Relaxed crystal structures

Cu16Al32F (I-42m), no spin, relaxed in r2SCAN:
{"group": "I-42m", "cell": {"a": 12.075, "c": 9.63}, "sites": [["F", "2a", 0, 0, 0], ["Cu", "8f", 0.2533, 0, 0], ["Cu", "8g", 0.2494, 0, 0.5], ["Cu", "16j", 0.2495, 0.0009, 0.2494], ["Al", "8i", 0.1009, 0.1009, 0.8737], ["Al", "8i", 0.0786, 0.0786, 0.375], ["Al", "16j", 0.5784, 0.08, 0.8751], ["Al", "8i", 0.3292, 0.3292, 0.1182], ["Al", "8i", 0.1744, 0.1744, 0.1284], ["Al", "16j", 0.3319, 0.8293, 0.1254]]}

Cu16Al32F (Fmmm), no spin, relaxed in r2SCAN:
{"group": "Fmmm", "cell": {"a": 16.935, "b": 16.997, "c": 9.775}, "sites": [["F", "4a", 0, 0, 0], ["Cu", "32p", 0.1241, 0.1256, 0.1261], ["Cu", "32p", 0.126, 0.1259, 0.3758], ["Al", "8g", 0.1048, 0, 0], ["Al", "8g", 0.5803, 0, 0], ["Al", "16m", 0, 0.0821, 0.2609], ["Al", "16o", 0.3302, 0.2506, 0], ["Al", "16k", 0.25, 0.3297, 0.25], ["Al", "16o", 0.2509, 0.0811, 0], ["Al", "16n", 0.3303, 0, 0.245], ["Al", "8h", 0, 0.3295, 0], ["Al", "8h", 0, 0.1732, 0], ["Al", "16l", 0.0806, 0.25, 0.25]]}

CuAl2 (I4/mcm), relaxed in revTPSS:
{"group": "I4/mcm", "cell": {"a": 5.995, "c": 4.817}, "sites": [["Cu", "4a", 0, 0, 0.25], ["Al", "8h", 0.1592, 0.6592, 0]]}
